Relaxed structures: Pnma InSbS3(001) on R-3m NaLuS2(10-14)

4 cells of InSbS3(001) on 5 of NaLuS2(10-14), with [010] along [20-2-1]; the film is strained by +3.7% and +3.4% in the plane and −3.0% along its normal. The learned potential PET-MAD placed the film on the substrate, for up to three pairs of terminations. DFT then relaxed up to 6 Å on each side of the interface, with the rest of the substrate held and the rest of the film rigid, and the same atoms of each slab alone.

The interface (24 In, 35 Lu, 35 Na, 142 S and 24 Sb atoms), relaxed in r2SCAN+rVV10:
260
Lattice="0 7.9165 0 -19.3241 0 0 0 0 51.2" pbc="T T F"
S -17.388 6.633 6.892
S -13.523 6.633 6.892
S -9.658 6.633 6.892
S -5.793 6.633 6.892
S -1.929 6.633 6.892
Na -19.32 4.527 7.008
Na -15.455 4.527 7.008
Na -11.59 4.527 7.008
Na -7.726 4.527 7.008
Na -3.861 4.527 7.008
S -17.389 2.329 7.12
S -13.525 2.329 7.12
S -9.66 2.329 7.12
S -5.795 2.329 7.12
S -1.93 2.329 7.12
Lu -19.322 0.44 7.22
Lu -15.457 0.44 7.22
Lu -11.592 0.44 7.22
Lu -7.728 0.44 7.22
Lu -3.863 0.44 7.22
S -15.458 0.579 9.789
S -11.593 0.579 9.789
S -7.728 0.579 9.789
S -3.864 0.579 9.789
S 0.001 0.579 9.789
Lu -17.391 2.466 9.792
Lu -13.526 2.466 9.792
Lu -9.661 2.466 9.792
Lu -5.797 2.466 9.792
Lu -1.932 2.466 9.792
Na -17.392 6.378 9.773
Na -13.527 6.378 9.773
Na -9.662 6.378 9.773
Na -5.797 6.378 9.773
Na -1.933 6.378 9.773
S -15.459 4.301 9.889
S -11.594 4.301 9.889
S -7.729 4.301 9.889
S -3.864 4.301 9.889
S 0.001 4.301 9.889
S -17.392 2.478 12.487
S -13.527 2.478 12.487
S -9.662 2.478 12.487
S -5.797 2.478 12.487
S -1.932 2.478 12.487
Na -15.459 0.369 12.575
Na -11.595 0.369 12.575
Na -7.73 0.369 12.575
Na -3.865 0.369 12.575
Na 0 0.369 12.575
Lu -15.459 4.328 12.575
Lu -11.595 4.328 12.575
Lu -7.73 4.328 12.575
Lu -3.865 4.328 12.575
Lu 0 4.328 12.575
S -17.392 6.177 12.664
S -13.527 6.177 12.664
S -9.662 6.177 12.664
S -5.797 6.177 12.664
S -1.932 6.177 12.664
Na -17.392 2.256 15.34
Na -13.527 2.256 15.34
Na -9.662 2.256 15.34
Na -5.797 2.256 15.34
Na -1.932 2.256 15.34
S -15.459 4.365 15.252
S -11.595 4.365 15.252
S -7.73 4.365 15.252
S -3.865 4.365 15.252
S 0 4.365 15.252
Lu -17.392 6.214 15.34
Lu -13.527 6.214 15.34
Lu -9.662 6.214 15.34
Lu -5.797 6.214 15.34
Lu -1.932 6.214 15.34
S -15.459 0.148 15.428
S -11.595 0.148 15.428
S -7.73 0.148 15.428
S -3.865 0.148 15.428
S 0 0.148 15.428
S -17.392 6.252 18.016
S -13.527 6.252 18.016
S -9.662 6.252 18.016
S -5.797 6.252 18.016
S -1.932 6.252 18.016
Lu -15.459 0.185 18.104
Lu -11.595 0.185 18.104
Lu -7.73 0.185 18.104
Lu -3.865 0.185 18.104
Lu 0 0.185 18.104
Na -15.459 4.143 18.104
Na -11.595 4.143 18.104
Na -7.73 4.143 18.104
Na -3.865 4.143 18.104
Na 0 4.143 18.104
S -17.392 2.034 18.193
S -13.527 2.034 18.193
S -9.662 2.034 18.193
S -5.797 2.034 18.193
S -1.932 2.034 18.193
S -15.459 0.215 20.78
S -11.593 0.21 20.769
S -7.729 0.222 20.785
S -3.864 0.224 20.806
S -0.002 0.216 20.779
Lu -13.545 2.024 20.86
Lu -9.661 2.05 20.864
Lu -1.921 2.045 20.903
Lu -17.385 2.054 20.871
Lu -5.796 2.057 20.887
S -15.438 3.91 20.895
S -11.603 3.922 20.866
S -7.747 3.914 20.944
S -0.011 3.909 20.926
Na -17.379 6.029 20.861
Na -13.548 6.048 20.897
Na -9.659 6.041 20.866
Na -5.799 6.034 20.908
Na -1.92 6.044 20.932
S -3.844 3.926 20.957
Lu -11.662 3.995 23.403
S -17.33 2.142 23.507
S -9.736 2.143 23.517
Lu -19.242 4.014 23.546
Lu -15.444 4.039 23.474
Lu -3.877 4.023 23.53
S -13.524 2.145 23.55
S -5.794 2.158 23.568
S -1.918 2.152 23.625
Lu -7.725 3.991 23.572
S -17.341 5.788 23.638
Na -19.263 7.88 23.57
Na -11.667 7.895 23.579
Na -7.689 7.903 23.605
S -5.818 5.754 23.744
S -13.503 5.763 23.785
S -9.739 5.78 23.828
Na -15.453 7.889 23.815
Na -3.89 7.883 23.799
S -1.899 5.739 24.02
S -8.456 3.801 26.287
S -18.61 3.863 26.253
S -18.52 7.853 26.302
S -8.568 7.912 26.296
Sb -9.92 5.804 26.735
Sb -0.69 5.87 27.099
Sb -10.202 1.794 27.221
Sb -0.696 1.872 27.168
S -15.401 1.898 27.277
S -15.338 5.788 27.303
S -5.589 1.888 27.404
S -5.463 5.876 27.362
In -16.712 7.778 28.196
In -16.789 3.864 28.264
In -6.918 3.953 28.305
In -6.958 7.769 28.311
S -11.974 0.017 28.517
S -12.094 3.869 28.562
S -2.397 3.876 28.614
S -2.387 7.851 28.642
S -8.785 5.839 29.069
S -18.61 1.945 29.199
S -18.553 5.823 29.167
In -13.857 1.893 29.347
S -8.912 1.905 29.269
In -4.217 1.89 29.494
In -13.935 5.765 29.459
In -4.201 5.867 29.515
S -15.245 7.824 30.318
S -15.305 3.808 30.384
S -5.582 3.878 30.462
S -5.603 7.838 30.466
Sb -10.806 3.88 30.729
Sb -1.087 3.874 30.746
Sb -1.136 7.841 30.827
Sb -10.789 7.869 30.758
S -12.3 1.906 31.528
S -2.638 1.906 31.528
S -12.3 5.865 31.528
S -2.638 5.865 31.528
S -17.134 1.904 32.672
S -7.472 1.904 32.672
S -17.134 5.862 32.672
S -7.472 5.862 32.672
Sb -15.631 3.892 33.434
Sb -5.968 3.892 33.434
Sb -15.631 7.85 33.434
Sb -5.968 7.85 33.434
S -10.434 3.874 33.816
S -0.772 3.874 33.816
S -10.434 7.832 33.816
S -0.772 7.832 33.816
In -18.687 1.894 34.769
In -9.025 1.894 34.769
In -18.687 5.852 34.769
In -9.025 5.852 34.769
S -13.746 1.921 35.037
S -4.083 1.921 35.037
S -13.746 5.88 35.037
S -4.083 5.88 35.037
S -16.893 3.882 35.621
S -7.231 3.882 35.621
S -16.893 7.84 35.621
S -7.231 7.84 35.621
In -11.943 3.905 35.883
In -2.281 3.905 35.883
In -11.943 7.863 35.883
In -2.281 7.863 35.883
S -10.536 1.929 36.834
S -0.874 1.929 36.834
S -10.536 5.887 36.834
S -0.874 5.887 36.834
Sb -15.01 1.918 37.221
Sb -5.348 1.918 37.221
Sb -15.01 5.876 37.221
Sb -5.348 5.876 37.221
S -13.498 3.898 37.974
S -3.836 3.898 37.974
S -13.498 7.857 37.974
S -3.836 7.857 37.974
S -18.327 3.899 39.137
S -8.665 3.899 39.137
S -18.327 7.857 39.137
S -8.665 7.857 39.137
Sb -10.19 1.919 39.881
Sb -0.528 1.919 39.881
Sb -10.19 5.877 39.881
Sb -0.528 5.877 39.881
S -15.35 1.932 40.274
S -5.688 1.932 40.274
S -15.35 5.891 40.274
S -5.688 5.891 40.274
In -16.754 3.913 41.201
In -7.092 3.913 41.201
In -16.754 7.871 41.201
In -7.092 7.871 41.201
S -12.066 3.91 41.414
S -2.404 3.91 41.414
S -12.066 7.869 41.414
S -2.404 7.869 41.414
S -18.608 1.917 42.056
S -8.946 1.917 42.056
S -18.608 5.876 42.056
S -8.946 5.876 42.056
In -14.001 1.934 42.458
In -4.338 1.934 42.458
In -14.001 5.892 42.458
In -4.338 5.892 42.458
S -15.386 3.911 43.336
S -5.724 3.911 43.336
S -15.386 7.869 43.336
S -5.724 7.869 43.336
Sb -10.787 3.93 43.488
Sb -1.125 3.93 43.488
Sb -10.787 7.888 43.488
Sb -1.125 7.888 43.488
S -12.258 1.935 44.357
S -2.595 1.935 44.357
S -12.258 5.894 44.357
S -2.595 5.894 44.357

The strained slab of Pnma InSbS3(001) alone (24 In, 72 S and 24 Sb atoms), relaxed in r2SCAN+rVV10:
120
Lattice="0 7.9165 0 -19.3241 0 0 0 0 32" pbc="T T F"
S -18.356 3.879 6.928
S -8.691 3.878 6.93
S -18.353 7.837 6.93
S -8.694 7.836 6.929
Sb -10.138 1.9 7.825
Sb -0.475 1.901 7.825
Sb -10.138 5.857 7.825
Sb -0.476 5.859 7.824
S -15.238 1.902 7.977
S -5.575 1.9 7.978
S -15.236 5.855 7.976
S -5.574 5.861 7.976
In -16.628 3.879 8.866
In -6.961 3.881 8.862
In -16.621 7.836 8.86
In -6.965 7.838 8.864
S -12.023 3.877 9.268
S -2.358 3.877 9.27
S -12.021 7.837 9.27
S -2.36 7.836 9.268
S -18.512 1.902 9.884
S -8.851 1.898 9.884
S -18.515 5.856 9.884
S -8.851 5.856 9.884
In -13.865 1.9 10.113
In -4.203 1.9 10.113
In -13.865 5.857 10.112
In -4.202 5.86 10.112
S -15.267 3.879 11.047
S -5.604 3.88 11.046
S -15.267 7.836 11.045
S -5.606 7.838 11.046
Sb -10.785 3.88 11.455
Sb -1.119 3.879 11.455
Sb -10.782 7.838 11.456
Sb -1.123 7.838 11.456
S -12.298 1.899 12.197
S -2.636 1.899 12.197
S -12.298 5.858 12.197
S -2.636 5.858 12.197
S -17.132 1.897 13.341
S -7.47 1.897 13.341
S -17.132 5.855 13.341
S -7.47 5.855 13.341
Sb -15.628 3.885 14.102
Sb -5.966 3.885 14.102
Sb -15.628 7.843 14.102
Sb -5.966 7.843 14.102
S -10.432 3.867 14.484
S -0.77 3.867 14.484
S -10.432 7.825 14.484
S -0.77 7.825 14.484
In -18.684 1.887 15.437
In -9.022 1.887 15.437
In -18.684 5.845 15.437
In -9.022 5.845 15.437
S -13.743 1.914 15.705
S -4.081 1.914 15.705
S -13.743 5.873 15.705
S -4.081 5.873 15.705
S -16.89 3.875 16.289
S -7.228 3.875 16.289
S -16.89 7.833 16.289
S -7.228 7.833 16.289
In -11.941 3.898 16.552
In -2.279 3.898 16.552
In -11.941 7.856 16.552
In -2.279 7.856 16.552
S -10.534 1.922 17.502
S -0.872 1.922 17.502
S -10.534 5.88 17.502
S -0.872 5.88 17.502
Sb -15.007 1.911 17.89
Sb -5.345 1.911 17.89
Sb -15.007 5.869 17.89
Sb -5.345 5.869 17.89
S -13.496 3.891 18.642
S -3.834 3.891 18.642
S -13.496 7.85 18.642
S -3.834 7.85 18.642
S -18.325 3.892 19.805
S -8.663 3.892 19.805
S -18.325 7.85 19.805
S -8.663 7.85 19.805
Sb -10.187 1.912 20.55
Sb -0.525 1.912 20.55
Sb -10.187 5.87 20.55
Sb -0.525 5.87 20.55
S -15.347 1.925 20.943
S -5.685 1.925 20.943
S -15.347 5.884 20.943
S -5.685 5.884 20.943
In -16.752 3.906 21.87
In -7.09 3.906 21.87
In -16.752 7.864 21.87
In -7.09 7.864 21.87
S -12.063 3.904 22.082
S -2.401 3.904 22.082
S -12.063 7.862 22.082
S -2.401 7.862 22.082
S -18.605 1.91 22.724
S -8.943 1.91 22.724
S -18.605 5.869 22.724
S -8.943 5.869 22.724
In -13.998 1.927 23.126
In -4.336 1.927 23.126
In -13.998 5.885 23.126
In -4.336 5.885 23.126
S -15.384 3.904 24.005
S -5.721 3.904 24.005
S -15.384 7.862 24.005
S -5.721 7.862 24.005
Sb -10.785 3.923 24.156
Sb -1.123 3.923 24.156
Sb -10.785 7.881 24.156
Sb -1.123 7.881 24.156
S -12.255 1.928 25.026
S -2.593 1.928 25.026
S -12.255 5.887 25.026
S -2.593 5.887 25.026
